Relaxed structures: I4/mcm Hf2Si(001) on Fm-3m TiN(100)

1 cell of Hf2Si(001) on 5 of TiN(100), with [010] along [01-3]; the film is strained by +2.4% and +2.4% in the plane and −1.1% along its normal. The learned potential PET-MAD placed the film on the substrate, for up to three pairs of terminations. DFT then relaxed up to 6 Å on each side of the interface, with the rest of the substrate held and the rest of the film rigid, and the same atoms of each slab alone.

The interface (20 Hf, 30 N, 10 Si and 30 Ti atoms), relaxed in r2SCAN+rVV10:
90
Lattice="2.9929 5.9858 0 -5.9858 2.9929 0 0 0 38.4" pbc="T T F"
N -5.984 2.993 7.142
N -2.991 2.993 7.142
N 0.001 2.993 7.142
N -2.991 5.985 7.142
N 0.001 5.985 7.142
Ti -1.496 1.494 7.325
Ti -4.489 4.487 7.325
Ti -1.496 4.487 7.325
Ti 1.497 4.487 7.325
Ti -1.496 7.48 7.325
N -1.497 1.495 9.306
Ti -2.995 2.991 9.326
Ti -0.002 2.991 9.326
N -4.49 4.488 9.306
N -1.497 4.488 9.306
N 1.496 4.488 9.306
Ti -2.995 5.984 9.326
Ti -0.002 5.984 9.326
Ti 2.991 5.984 9.326
N -1.497 7.481 9.306
Ti -1.499 1.496 11.406
N -2.993 2.992 11.435
N 0 2.992 11.435
Ti -4.492 4.489 11.406
Ti -1.499 4.489 11.406
Ti 1.494 4.489 11.406
N -2.993 5.984 11.435
N 0 5.985 11.435
N 2.992 5.984 11.435
Ti -1.499 7.482 11.406
Ti 0.002 0.003 13.546
N -1.5 1.497 13.522
Ti -0.005 2.989 13.546
N -4.489 4.488 13.522
N -1.499 4.487 13.522
N 1.495 4.489 13.493
Ti -2.991 5.982 13.546
Ti -0.005 5.989 13.546
N -1.497 7.484 13.522
Ti -2.994 2.992 13.562
N 0.001 0.004 15.628
N -0.004 2.987 15.628
Ti 1.495 4.489 15.6
N -2.989 5.983 15.628
N -0.006 5.988 15.628
Ti -1.506 1.494 15.66
N -2.994 2.992 15.663
Ti -4.483 4.491 15.66
Ti -1.496 4.481 15.66
Ti -1.5 7.49 15.659
Ti 0.016 2.998 17.631
Ti -3 6.002 17.631
Ti 0.005 5.969 17.631
Ti 2.975 5.979 17.631
Ti -2.994 2.992 17.712
N 1.495 4.489 17.69
N -1.521 1.457 17.851
N -4.467 4.527 17.851
N -1.459 4.465 17.851
N -1.536 7.505 17.851
Hf -1.45 1.112 20.029
Hf -1.113 4.536 20.029
Hf -4.537 4.873 20.03
Hf -1.881 7.435 20.03
Si 1.496 4.489 21.186
Si -2.993 2.993 21.268
Hf -0.459 2.898 22.57
Hf -5.528 3.087 22.57
Hf -2.899 5.527 22.57
Hf -0.095 6.444 22.57
Si -2.993 2.993 23.844
Si 1.496 4.489 23.823
Hf -1.405 1.028 25.107
Hf -1.029 4.581 25.107
Hf -4.582 4.957 25.107
Hf -1.965 7.39 25.107
Si -2.993 2.993 26.382
Si 1.496 4.489 26.382
Hf -0.466 2.891 27.674
Hf -5.521 3.092 27.671
Hf -2.894 5.52 27.672
Hf -0.102 6.453 27.674
Si -2.995 2.992 28.918
Si 1.496 4.489 28.92
Hf -1.508 0.995 30.216
Hf -0.995 4.473 30.221
Hf -4.479 4.993 30.22
Hf -2.002 7.496 30.22
Si -2.994 2.993 31.337
Si 1.497 4.49 31.331

The strained slab of I4/mcm Hf2Si(001) alone (20 Hf and 10 Si atoms), relaxed in r2SCAN+rVV10:
30
Lattice="2.9929 5.9858 0 -5.9858 2.9929 0 0 0 25.6" pbc="T T F"
Hf -1.403 1.027 7.197
Hf -1.02 4.576 7.196
Hf -4.569 4.96 7.197
Hf -1.961 7.397 7.197
Si -2.986 2.994 8.282
Si 1.503 4.49 8.282
Hf -0.462 2.901 9.603
Hf -5.511 3.086 9.603
Hf -2.894 5.519 9.603
Hf -0.086 6.455 9.603
Si -2.986 2.994 10.92
Si 1.503 4.49 10.92
Hf -1.398 1.029 12.185
Hf -1.022 4.582 12.185
Hf -4.575 4.958 12.185
Hf -1.958 7.391 12.185
Si -2.986 2.994 13.46
Si 1.503 4.49 13.46
Hf -5.514 3.093 14.749
Hf -0.459 2.892 14.752
Hf -2.888 5.521 14.75
Hf -0.096 6.454 14.752
Si -2.989 2.993 15.996
Si 1.502 4.49 15.998
Hf -1.501 0.996 17.294
Hf -0.988 4.474 17.299
Hf -4.472 4.994 17.298
Hf -1.996 7.497 17.298
Si -2.987 2.994 18.415
Si 1.504 4.491 18.409

The interface (20 Hf, 30 N, 10 Si and 30 Ti atoms), relaxed in r2SCAN+rVV10:
90
Lattice="2.9929 5.9858 0 -5.9858 2.9929 0 0 0 38.4" pbc="T T F"
N -5.984 2.993 7.04
N -2.991 2.993 7.04
N 0.001 2.993 7.04
N -2.991 5.985 7.04
N 0.001 5.985 7.04
Ti -1.496 1.494 7.223
Ti -4.489 4.487 7.223
Ti -1.496 4.487 7.223
Ti 1.497 4.487 7.223
Ti -1.496 7.48 7.223
N -1.497 1.495 9.204
Ti -2.995 2.991 9.224
Ti -0.002 2.991 9.224
N -4.49 4.488 9.204
N -1.497 4.488 9.204
N 1.496 4.488 9.204
Ti -2.995 5.984 9.224
Ti -0.002 5.984 9.224
Ti 2.991 5.984 9.224
N -1.497 7.481 9.204
Ti -1.499 1.496 11.304
N -2.993 2.992 11.334
N 0 2.992 11.334
Ti -4.492 4.489 11.304
Ti -1.499 4.489 11.304
Ti 1.494 4.489 11.304
N -2.993 5.984 11.334
N 0 5.985 11.334
N 2.992 5.984 11.334
Ti -1.499 7.482 11.304
N -1.498 1.496 13.401
Ti -2.998 3.007 13.427
Ti 0.013 2.995 13.427
N -4.491 4.491 13.432
N -1.5 4.489 13.432
N 1.496 4.489 13.432
Ti -0.017 5.982 13.427
N -1.498 7.48 13.432
Ti -2.992 8.963 13.427
Ti -2.995 5.985 13.452
Ti -1.498 1.496 15.459
N -5.97 2.985 15.544
N -3.012 3 15.544
N 0.006 3.01 15.544
N -0.009 5.968 15.544
Ti -4.517 4.497 15.573
Ti -1.506 4.463 15.573
Ti 1.503 4.515 15.573
N -2.994 5.985 15.587
Ti -1.471 7.474 15.573
N -1.498 1.496 17.391
Ti -3.038 3.045 17.62
Ti 0.051 3.037 17.62
Ti -0.054 5.942 17.62
Ti -2.951 8.926 17.62
Ti -2.995 5.985 17.663
N -4.526 4.517 17.757
N -1.526 4.455 17.757
N 1.523 4.524 17.757
N -1.464 7.454 17.757
Si -1.498 1.496 19.157
Hf -1.461 4.066 20.024
Hf -4.914 4.453 20.024
Hf 1.459 4.913 20.024
Hf -1.074 7.519 20.024
Si -2.994 5.986 21.302
Si -1.498 1.497 21.49
Hf 0.479 3.09 22.643
Hf -3.091 3.473 22.643
Hf -0.481 5.889 22.643
Hf -2.897 8.499 22.642
Si -1.498 1.496 23.933
Si -2.994 5.986 23.905
Hf -1.405 4.021 25.172
Hf -4.959 4.397 25.172
Hf 1.403 4.958 25.172
Hf -1.029 7.574 25.172
Si -1.5 1.498 26.424
Si -2.995 5.986 26.471
Hf 0.473 3.094 27.749
Hf -3.095 3.467 27.748
Hf -2.894 8.504 27.748
Hf -0.476 5.886 27.752
Si -1.499 1.494 28.951
Si -2.994 5.986 29.088
Hf -1.46 3.934 30.196
Hf -5.04 4.452 30.195
Hf 1.456 5.035 30.196
Hf -0.947 7.527 30.195
Si -1.496 1.494 31.402

The strained slab of I4/mcm Hf2Si(001) alone (20 Hf and 10 Si atoms), relaxed in r2SCAN+rVV10:
30
Lattice="2.9929 5.9858 0 -5.9858 2.9929 0 0 0 25.6" pbc="T T F"
Si -1.495 1.502 6.577
Hf -1.433 3.975 7.781
Hf -5.007 4.434 7.78
Hf 1.437 5.014 7.78
Hf -0.975 7.547 7.78
Si -2.991 5.991 8.867
Si -1.495 1.502 8.993
Hf 0.474 3.089 10.22
Hf -3.083 3.47 10.219
Hf -0.471 5.899 10.22
Hf -2.9 8.511 10.22
Si -1.495 1.501 11.548
Si -2.991 5.991 11.535
Hf -1.402 4.026 12.798
Hf -4.956 4.402 12.798
Hf 1.406 4.962 12.798
Hf -1.026 7.579 12.798
Si -1.497 1.502 14.05
Si -2.992 5.991 14.098
Hf 0.476 3.099 15.375
Hf -3.093 3.472 15.374
Hf -0.473 5.89 15.378
Hf -2.891 8.509 15.374
Si -1.496 1.499 16.577
Si -2.992 5.991 16.714
Hf -1.457 3.939 17.823
Hf -5.037 4.457 17.822
Hf 1.459 5.04 17.823
Hf -0.944 7.532 17.822
Si -1.493 1.499 19.028
